Relaxed surfaces of Ti4GaAlN2 (P-6m2)

Miller indices refer to the conventional cell with roughly a = 3.0 Å, c = 13.5 Å. A slab's termination, or an adsorbate's site, needn't be the most stable one. Unless it was free, the lattice is the bulk crystal's, which may come from another functional.

A (10-10) slab (4 Al, 4 Ga, 8 N and 16 Ti atoms), relaxed in RPBE with the first 16 atoms held:
32
Lattice="3.0245 0 0 0 13.5881 0 0 0 26.0503" pbc="T T F"
Ga 0 0 6.227
Ti 1.512 2.211 7.108
Ti 1.512 11.377 7.108
N 0 3.434 7.752
N 0 10.154 7.752
Ga 1.512 0 8.743
Ti 1.512 4.48 8.717
Ti 1.512 9.108 8.717
Ti 0 2.208 9.592
Al 0 6.794 9.592
Ti 0 11.38 9.592
N 1.512 3.365 10.466
N 1.512 10.223 10.466
Ga 0 0 11.339
Ti 0 4.533 11.339
Ti 0 9.055 11.339
Ti 1.512 2.208 12.188
Al 1.512 6.794 12.175
Ti 1.512 11.38 12.188
N 0 3.351 13.07
N 0 10.237 13.07
Ti 1.512 4.545 13.925
Ti 1.512 9.043 13.925
Ga 1.512 0 14.027
Al 0 6.794 14.738
Ti 0 2.252 14.821
Ti 0 11.336 14.821
N 1.512 3.305 15.765
N 1.512 10.283 15.765
Ti 0 4.536 16.399
Ti 0 9.052 16.399
Al 1.512 6.794 17.226

A (10-10) slab (4 Al, 4 Ga, 8 N and 16 Ti atoms), relaxed in RPBE with the first 16 atoms held:
32
Lattice="3.0245 0 0 0 13.5881 0 0 0 26.0503" pbc="T T F"
Al 1.512 6.794 6.305
Ti 0 4.523 7.129
Ti 0 9.065 7.129
N 1.512 3.289 7.765
N 1.512 10.299 7.765
Ti 0 2.243 8.72
Ti 0 11.345 8.72
Al 0 6.794 8.781
Ga 1.512 0 9.592
Ti 1.512 4.533 9.592
Ti 1.512 9.055 9.592
N 0 3.365 10.466
N 0 10.223 10.466
Ti 1.512 2.208 11.339
Al 1.512 6.794 11.339
Ti 1.512 11.38 11.339
Ga 0 0 12.179
Ti 0 4.528 12.189
Ti 0 9.06 12.189
N 1.512 3.367 13.072
N 1.512 10.221 13.072
Ti 0 2.192 13.939
Al 0 6.794 13.942
Ti 0 11.396 13.939
Ga 1.512 0 14.792
Ti 1.512 4.475 14.815
Ti 1.512 9.113 14.815
N 0 3.429 15.779
N 0 10.16 15.779
Ti 1.512 2.208 16.427
Ti 1.512 11.38 16.427
Ga 0 0 17.31

A (10-10) slab with Cl added as an adsorbate (8 Al, 1 Cl, 8 Ga, 16 N and 32 Ti atoms), relaxed in RPBE with the first 32 atoms held:
65
Lattice="6.049 0 0 0 13.5881 0 0 0 26.0503" pbc="T T F"
Ga 0 0 6.227
Ga 3.025 0 6.227
Ti 1.512 2.211 7.108
Ti 4.537 2.211 7.108
Ti 1.512 11.377 7.108
Ti 4.537 11.377 7.108
N 0 3.434 7.752
N 3.025 3.434 7.752
N 0 10.154 7.752
N 3.025 10.154 7.752
Ga 1.512 0 8.743
Ga 4.537 0 8.743
Ti 1.512 4.48 8.717
Ti 4.537 4.48 8.717
Ti 1.512 9.108 8.717
Ti 4.537 9.108 8.717
Ti 0 2.208 9.592
Ti 3.025 2.208 9.592
Al 0 6.794 9.592
Al 3.025 6.794 9.592
Ti 0 11.38 9.592
Ti 3.025 11.38 9.592
N 1.512 3.365 10.466
N 4.537 3.365 10.466
N 1.512 10.223 10.466
N 4.537 10.223 10.466
Ga 0 0 11.339
Ga 3.025 0 11.339
Ti 0 4.533 11.339
Ti 3.025 4.533 11.339
Ti 0 9.055 11.339
Ti 3.025 9.055 11.339
Ti 1.512 2.209 12.183
Ti 4.537 2.207 12.181
Al 1.512 6.792 12.166
Al 4.537 6.793 12.167
Ti 1.512 11.379 12.186
Ti 4.537 11.378 12.188
N 0.001 3.354 13.07
N 3.024 3.354 13.07
N 0.001 10.239 13.07
N 3.023 10.239 13.07
Ti 4.537 4.54 13.937
Ti 1.512 4.55 13.926
Ti 1.512 9.038 13.935
Ti 4.537 9.041 13.937
Ga 1.512 0 14.003
Ga 4.537 0.005 14.001
Al 3.032 6.778 14.721
Al 6.042 6.778 14.721
Ti 3.025 2.243 14.802
Ti 6.048 2.243 14.802
Ti 3.025 11.355 14.81
Ti 6.048 11.355 14.81
N 1.512 3.304 15.746
N 4.537 3.269 15.722
N 1.512 10.321 15.757
N 4.537 10.321 15.762
Ti 0.014 4.489 16.439
Ti 3.011 4.489 16.439
Ti 0.011 9.092 16.383
Ti 3.014 9.092 16.383
Al 4.537 6.95 17.109
Al 1.512 6.817 17.162
Cl 4.537 4.82 18.492

A (10-10) slab with Cl added as an adsorbate (8 Al, 1 Cl, 8 Ga, 16 N and 32 Ti atoms), relaxed in RPBE with the first 32 atoms held:
65
Lattice="6.049 0 0 0 13.5881 0 0 0 26.0503" pbc="T T F"
Al 1.512 6.794 6.305
Al 4.537 6.794 6.305
Ti 0 4.523 7.129
Ti 3.025 4.523 7.129
Ti 0 9.065 7.129
Ti 3.025 9.065 7.129
N 1.512 3.289 7.765
N 4.537 3.289 7.765
N 1.512 10.299 7.765
N 4.537 10.299 7.765
Ti 0 2.243 8.72
Ti 3.025 2.243 8.72
Ti 0 11.345 8.72
Ti 3.025 11.345 8.72
Al 0 6.794 8.781
Al 3.025 6.794 8.781
Ga 1.512 0 9.592
Ga 4.537 0 9.592
Ti 1.512 4.533 9.592
Ti 4.537 4.533 9.592
Ti 1.512 9.055 9.592
Ti 4.537 9.055 9.592
N 0 3.365 10.466
N 3.025 3.365 10.466
N 0 10.223 10.466
N 3.025 10.223 10.466
Ti 1.512 2.208 11.339
Ti 4.537 2.208 11.339
Al 1.512 6.794 11.339
Al 4.537 6.794 11.339
Ti 1.512 11.38 11.339
Ti 4.537 11.38 11.339
Ga 0 -0.001 12.161
Ti 0 4.523 12.191
Ti 3.025 4.527 12.184
Ti 0 9.061 12.18
Ti 3.025 9.064 12.183
Ga 3.025 13.586 12.165
N 1.51 3.366 13.071
N 4.539 3.366 13.071
N 1.513 10.23 13.077
N 4.536 10.23 13.077
Ti 3.025 2.194 13.948
Al 0 6.799 13.925
Al 3.025 6.794 13.918
Ti 0 11.393 13.944
Ti 0 2.169 13.965
Ti 3.025 11.389 13.965
Ti 1.508 4.502 14.799
Ti 4.541 4.502 14.799
Ti 1.517 9.099 14.791
Ti 4.532 9.099 14.791
Ga 1.544 13.553 14.784
Ga 4.505 13.553 14.784
N 0 10.123 15.681
N 0 3.47 15.772
N 3.025 3.48 15.762
N 3.025 10.164 15.783
Ti 1.53 2.26 16.405
Ti 4.519 2.26 16.405
Ti 1.476 11.275 16.566
Ti 4.573 11.275 16.566
Ga 0 0.124 17.085
Ga 3.025 13.577 17.294
Cl 0 10.856 18.577

A (10-10) slab with Cl added as an adsorbate (8 Al, 1 Cl, 8 Ga, 16 N and 32 Ti atoms), relaxed in RPBE with the first 32 atoms held:
65
Lattice="6.049 0 0 0 13.5881 0 0 0 26.0503" pbc="T T F"
Al 1.512 6.794 6.305
Al 4.537 6.794 6.305
Ti 0 4.523 7.129
Ti 3.025 4.523 7.129
Ti 0 9.065 7.129
Ti 3.025 9.065 7.129
N 1.512 3.289 7.765
N 4.537 3.289 7.765
N 1.512 10.299 7.765
N 4.537 10.299 7.765
Ti 0 2.243 8.72
Ti 3.025 2.243 8.72
Ti 0 11.345 8.72
Ti 3.025 11.345 8.72
Al 0 6.794 8.781
Al 3.025 6.794 8.781
Ga 1.512 0 9.592
Ga 4.537 0 9.592
Ti 1.512 4.533 9.592
Ti 4.537 4.533 9.592
Ti 1.512 9.055 9.592
Ti 4.537 9.055 9.592
N 0 3.365 10.466
N 3.025 3.365 10.466
N 0 10.223 10.466
N 3.025 10.223 10.466
Ti 1.512 2.208 11.339
Ti 4.537 2.208 11.339
Al 1.512 6.794 11.339
Al 4.537 6.794 11.339
Ti 1.512 11.38 11.339
Ti 4.537 11.38 11.339
Ga 3.03 0.001 12.163
Ga 6.044 0.001 12.163
Ti 0 4.524 12.187
Ti 3.025 4.524 12.187
Ti 0.001 9.063 12.189
Ti 3.024 9.063 12.189
N 1.513 3.359 13.075
N 4.537 3.361 13.076
N 1.513 10.226 13.073
N 4.537 10.22 13.072
Ti 3.029 2.196 13.945
Ti 6.045 2.196 13.945
Al 0 6.791 13.937
Al 3.025 6.791 13.937
Ti 3.03 11.409 13.951
Ti 6.045 11.409 13.951
Ga 1.512 0.009 14.759
Ga 4.537 0.055 14.815
Ti 1.513 4.484 14.804
Ti 4.537 4.472 14.806
Ti 1.513 9.097 14.805
Ti 4.537 9.094 14.807
N 0.002 3.419 15.746
N 3.024 3.419 15.746
N 0.001 10.134 15.766
N 3.025 10.134 15.766
Ti 1.513 2.216 16.42
Ti 4.538 11.34 16.418
Ti 1.513 11.357 16.402
Ti 4.537 2.381 16.716
Ga 0.006 13.565 17.226
Ga 3.019 13.565 17.226
Cl 4.538 3.224 18.836

A (10-10) slab with OH added as an adsorbate (8 Al, 8 Ga, 1 H, 16 N, 1 O and 32 Ti atoms), relaxed in RPBE with the first 32 atoms held:
66
Lattice="6.049 0 0 0 13.5881 0 0 0 26.0503" pbc="T T F"
Ga 0 0 6.227
Ga 3.025 0 6.227
Ti 1.512 2.211 7.108
Ti 4.537 2.211 7.108
Ti 1.512 11.377 7.108
Ti 4.537 11.377 7.108
N 0 3.434 7.752
N 3.025 3.434 7.752
N 0 10.154 7.752
N 3.025 10.154 7.752
Ga 1.512 0 8.743
Ga 4.537 0 8.743
Ti 1.512 4.48 8.717
Ti 4.537 4.48 8.717
Ti 1.512 9.108 8.717
Ti 4.537 9.108 8.717
Ti 0 2.208 9.592
Ti 3.025 2.208 9.592
Al 0 6.794 9.592
Al 3.025 6.794 9.592
Ti 0 11.38 9.592
Ti 3.025 11.38 9.592
N 1.512 3.365 10.466
N 4.537 3.365 10.466
N 1.512 10.223 10.466
N 4.537 10.223 10.466
Ga 0 0 11.339
Ga 3.025 0 11.339
Ti 0 4.533 11.339
Ti 3.025 4.533 11.339
Ti 0 9.055 11.339
Ti 3.025 9.055 11.339
Ti 1.512 2.207 12.185
Ti 4.537 2.208 12.184
Al 1.512 6.792 12.165
Al 4.537 6.793 12.171
Ti 1.512 11.38 12.186
Ti 4.537 11.381 12.185
N 0 3.353 13.07
N 3.024 3.353 13.07
N 0.002 10.239 13.069
N 3.023 10.239 13.069
Ti 1.512 4.548 13.921
Ti 4.537 4.542 13.942
Ti 1.512 9.035 13.932
Ti 4.537 9.047 13.928
Ga 1.512 -0.001 14.005
Ga 4.537 0.004 14.007
Al 3.038 6.785 14.732
Al 6.036 6.785 14.732
Ti 0.003 2.245 14.806
Ti 3.021 2.245 14.806
Ti 3.025 11.349 14.811
Ti 6.048 11.349 14.811
N 4.536 3.267 15.733
N 1.512 3.299 15.752
N 1.512 10.313 15.761
N 4.537 10.313 15.763
Ti 0.012 4.506 16.414
Ti 3.012 4.505 16.415
Ti 0.011 9.081 16.386
Ti 3.013 9.082 16.386
Al 1.511 6.826 17.168
Al 4.536 6.963 17.164
O 4.536 5.18 17.902
H 4.544 5.053 18.862

A (10-10) slab with OH added as an adsorbate (8 Al, 8 Ga, 1 H, 16 N, 1 O and 32 Ti atoms), relaxed in RPBE with the first 32 atoms held:
66
Lattice="6.049 0 0 0 13.5881 0 0 0 26.0503" pbc="T T F"
Al 1.512 6.794 6.305
Al 4.537 6.794 6.305
Ti 0 4.523 7.129
Ti 3.025 4.523 7.129
Ti 0 9.065 7.129
Ti 3.025 9.065 7.129
N 1.512 3.289 7.765
N 4.537 3.289 7.765
N 1.512 10.299 7.765
N 4.537 10.299 7.765
Ti 0 2.243 8.72
Ti 3.025 2.243 8.72
Ti 0 11.345 8.72
Ti 3.025 11.345 8.72
Al 0 6.794 8.781
Al 3.025 6.794 8.781
Ga 1.512 0 9.592
Ga 4.537 0 9.592
Ti 1.512 4.533 9.592
Ti 4.537 4.533 9.592
Ti 1.512 9.055 9.592
Ti 4.537 9.055 9.592
N 0 3.365 10.466
N 3.025 3.365 10.466
N 0 10.223 10.466
N 3.025 10.223 10.466
Ti 1.512 2.208 11.339
Ti 4.537 2.208 11.339
Al 1.512 6.794 11.339
Al 4.537 6.794 11.339
Ti 1.512 11.38 11.339
Ti 4.537 11.38 11.339
Ga 0.007 0.001 12.16
Ga 3.018 0.001 12.16
Ti 0 4.523 12.188
Ti 3.025 4.523 12.188
Ti 3.025 9.062 12.189
Ti 6.048 9.062 12.189
N 1.512 3.36 13.076
N 4.537 3.359 13.076
N 1.512 10.22 13.071
N 4.537 10.227 13.073
Ti 0.004 2.197 13.945
Ti 3.02 2.197 13.945
Al 0.001 6.79 13.94
Al 3.024 6.79 13.94
Ti 0.005 11.409 13.948
Ti 3.019 11.409 13.948
Ga 4.537 0.007 14.758
Ga 1.512 0.059 14.823
Ti 1.512 4.467 14.807
Ti 4.537 4.485 14.805
Ti 1.512 9.096 14.807
Ti 4.537 9.098 14.804
N -0.001 3.414 15.748
N 3.025 3.414 15.748
N 3.025 10.136 15.767
N 6.048 10.136 15.767
Ti 4.536 2.208 16.406
Ti 1.512 11.342 16.419
Ti 4.537 11.362 16.401
Ti 1.512 2.393 16.775
Ga 3.033 13.56 17.237
Ga 6.04 13.56 17.237
O 1.514 3.048 18.498
H 1.51 2.706 19.4
